Relaxed surfaces of ZrO2 (Pbcn)

Miller indices refer to the conventional cell with roughly a = 5.0 Å, b = 5.8 Å, c = 5.3 Å. A slab's termination, or an adsorbate's site, needn't be the most stable one. Unless it was free, the lattice is the bulk crystal's, which may come from another functional.

A (113) slab (56 O and 28 Zr atoms), relaxed in r2SCAN:
84
Lattice="7.5919 0 0 -2.2583 12.4367 0 0 0 27.3596" pbc="T T F"
O 1.428 8.753 7.315
O 3.797 10.574 7.991
O 4.198 7.001 8.242
Zr 3.174 8.711 8.358
Zr 0.065 8.495 8.697
O -0.569 6.489 9.012
O -1.235 12.201 9.054
O 5.878 9.237 9.308
O 0.593 3.775 9.59
Zr 5.05 5.873 9.643
Zr 4.587 11.391 9.595
O 3.337 1.787 9.714
O 1.716 7.669 9.661
O 0.868 10.119 9.808
Zr 0.574 12.282 9.824
Zr 1.154 5.609 9.942
O 3.134 5.008 10.052
O 3.603 9.375 10.354
O 5.47 3.938 10.463
O 2.756 12.031 10.592
Zr 3.543 3.189 11.048
Zr -0.336 3.195 11.252
O 4.945 6.93 11.281
O 7.294 1.21 11.367
Zr 5.572 8.967 11.357
Zr 1.862 9.122 11.387
O 5.528 10.955 11.378
O 0.199 5.434 11.643
O 2.567 0.041 11.772
O -0.137 8.376 11.839
O 1.738 3.139 12.127
O 2.203 7.322 12.378
O 4.594 2.071 12.544
Zr 2.402 12.426 12.582
Zr 0.711 0.074 12.704
O 1.81 10.354 12.924
O 3.962 4.699 12.951
O 4.417 8.848 13.077
Zr 0.265 6.778 13.221
Zr 3.943 6.71 13.253
O 6.938 3.545 13.367
O 4.129 11.952 13.504
O -1.053 10.722 13.855
O 5.987 6.693 13.993
Zr 1.391 3.528 14.106
Zr 5.068 3.46 14.139
O 0.917 1.389 14.282
O 1.371 5.538 14.408
O 1.266 12.32 14.435
Zr 4.623 10.163 14.656
O 0.74 8.166 14.816
Zr 0.673 10.248 14.778
O 3.131 2.915 14.981
O 3.595 7.098 15.233
O 5.471 1.861 15.52
O 2.767 10.196 15.588
O 5.135 4.804 15.717
Zr 3.472 1.115 15.973
Zr 7.354 1.271 16.002
O 5.632 9.027 15.993
O 5.139 11.719 15.982
O 0.389 3.307 16.079
Zr 5.669 7.043 16.108
Zr 1.79 7.048 16.312
O 0.319 10.643 16.768
O -0.136 6.299 16.897
O 1.73 0.862 17.006
O 2.2 5.23 17.308
Zr 4.18 4.629 17.417
Zr 2.501 10.392 17.535
O 4.466 0.118 17.552
O 1.997 8.451 17.645
O 3.618 2.569 17.698
Zr 0.284 4.365 17.717
O 4.741 6.462 17.77
Zr -1.512 11.283 17.765
O 7.048 1 18.052
O 5.902 3.748 18.347
O 4.311 10.473 18.306
Zr 5.269 1.742 18.663
Zr 2.159 1.527 19.002
O 1.136 3.236 19.118
O -0.721 12.1 19.368
O 3.906 1.484 20.044

A (112) slab (40 O and 20 Zr atoms), relaxed in r2SCAN:
60
Lattice="7.5919 0 0 1.0251 9.1618 0 0 0 25.6473" pbc="T T F"
O 5.039 6.279 7.263
O 7.471 4.239 7.799
O 2.864 3.569 8.229
Zr 6.784 6.065 8.297
Zr 3.541 5.614 8.358
O 7.458 8.001 8.419
O 3.943 0.762 8.596
Zr 0.843 2.958 8.951
O 1.613 5.932 8.991
Zr 4.493 2.572 9.121
O 6.478 2.004 9.223
O 5.008 4.674 9.336
O 1.199 0.861 9.421
Zr 6.794 0.034 9.906
O 4.019 7.096 9.873
Zr 2.949 0.016 10.128
O 6.88 6.176 10.332
O 0.758 3.749 10.727
O 3.487 2.216 10.773
Zr 1.319 5.901 10.988
O 6.026 8.981 11.035
Zr 5.102 5.831 11.237
O 1.381 7.944 11.206
O 3.114 5.103 11.655
O 7.294 1.284 12.037
O 5.485 3.949 11.977
O 2.62 0.101 12.238
Zr 3.533 3.214 12.6
Zr 7.306 3.22 12.581
O 7.831 5.358 12.731
O 5.094 6.892 12.916
Zr 1.8 9.036 13.047
Zr 5.619 9.03 13.066
O 1.689 2.987 13.409
O 4.606 1.804 13.61
O 7.441 8.301 13.67
O 2.219 7.147 13.992
O 3.953 4.306 14.441
Zr 7.824 6.419 14.41
O 6.9 3.269 14.612
Zr 4.015 6.349 14.659
O 0.821 0.872 14.875
O 4.576 8.501 14.92
O 6.045 6.074 15.316
Zr 1.359 3.072 15.519
Zr 5.106 3.054 15.741
O 1.315 5.154 15.775
O 3.11 2.227 16.227
O 7.917 7.576 16.311
O 5.422 1.084 16.424
Zr 7.407 0.516 16.526
Zr 3.465 0.13 16.697
O 3.721 6.318 16.656
O 0.365 2.326 17.051
O 5.467 4.249 17.228
Zr 1.792 6.636 17.289
Zr 6.141 6.185 17.35
O 2.469 8.681 17.419
O 5.454 8.011 17.848
O 7.886 5.971 18.384
